Relaxed point defects in GaAlAs2 (P-4m2)

Each is one defect in a periodic cell, named by the atoms that it adds and removes. Nearby atoms may have rearranged, and its site needn't be the most stable one. Unless it was free, the lattice is the bulk crystal's, which may come from another functional.

One Ga vacancy (Al16As32Ga15, net moment 1.5 μB), relaxed in r2SCAN:
63
Lattice="-8.0265 -8.0265 0 8.0265 -8.0265 0 0 24.0794 11.3356" pbc="T T T"
Ga 0 -12.085 0.01
Ga 0 -3.968 0.01
As 0 -1.909 1.323
As 0 1.909 1.323
As 0 -10.04 1.418
As -4.015 -6.023 1.417
As 0 -6.013 1.418
As 4.015 -6.023 1.417
As -4.011 -2.003 1.417
As 4.011 -2.003 1.417
Al -2.011 -6.016 2.829
Al 2.011 -6.016 2.829
Al -6.015 -2.011 2.829
Al -1.966 -1.992 2.786
Al 1.966 -1.992 2.786
Al 6.015 -2.011 2.829
Al -1.966 1.992 2.786
Al 1.966 1.992 2.786
As -1.999 -4 4.238
As 1.999 -4 4.238
As -6.022 0 4.246
As -2.006 0 4.235
As 2.006 0 4.235
As 6.022 0 4.246
As -1.999 4 4.238
As 1.999 4 4.238
Ga -4.01 0 5.664
Ga 0 0 5.655
Ga 4.01 0 5.664
Ga -4.013 4.013 5.666
Ga 0 4.017 5.668
Ga 4.013 4.013 5.666
Ga 0 8.026 5.676
Ga 0 12.036 5.668
As 0 2.004 7.085
As -4 6.027 7.093
As 0 6.021 7.097
As 4 6.027 7.093
As -4 10.026 7.093
As 0 10.032 7.097
As 4 10.026 7.093
As 0 14.049 7.085
Al -1.992 6.064 8.546
Al 1.992 6.064 8.546
Al -6.016 10.038 8.501
Al -1.992 9.989 8.546
Al 1.992 9.989 8.546
Al 6.016 10.038 8.501
Al -2.011 14.042 8.501
Al 2.011 14.042 8.501
As -6.023 12.043 9.913
As -2.004 12.037 9.913
As 2.004 12.037 9.913
As 6.023 12.043 9.913
As -2.014 16.053 9.912
As 2.014 16.053 9.912
As -1.903 8.026 10.012
As 1.903 8.026 10.012
Ga -4.013 12.04 11.333
Ga 4.013 12.04 11.333
Ga -4.059 16.053 11.318
Ga 0 16.053 11.333
Ga 4.059 16.053 11.318
